Relaxed crystal structures

YRh3B2 (P6/mmm), relaxed in PBE:
{"group": "P6/mmm", "cell": {"a": 5.409, "c": 3.141}, "sites": [["Y", "1a", 0, 0, 0], ["Rh", "3g", 0.5, 0, 0.5], ["B", "2c", "1/3", "2/3", 0]]}

YPd3B2 (P6/mmm), relaxed in PBE:
{"group": "P6/mmm", "cell": {"a": 5.468, "c": 3.251}, "sites": [["Y", "1a", 0, 0, 0], ["Pd", "3g", 0.5, 0, 0.5], ["B", "2c", "1/3", "2/3", 0]]}

ScRh3B2 (P6/mmm), relaxed in PBE:
{"group": "P6/mmm", "cell": {"a": 5.384, "c": 3.045}, "sites": [["Sc", "1a", 0, 0, 0], ["Rh", "3g", 0.5, 0, 0.5], ["B", "2c", "1/3", "2/3", 0]]}

ZrRh3B2 (P6/mmm), relaxed in PBE:
{"group": "P6/mmm", "cell": {"a": 5.387, "c": 3.042}, "sites": [["Zr", "1a", 0, 0, 0], ["Rh", "3g", 0.5, 0, 0.5], ["B", "2c", "1/3", "2/3", 0]]}
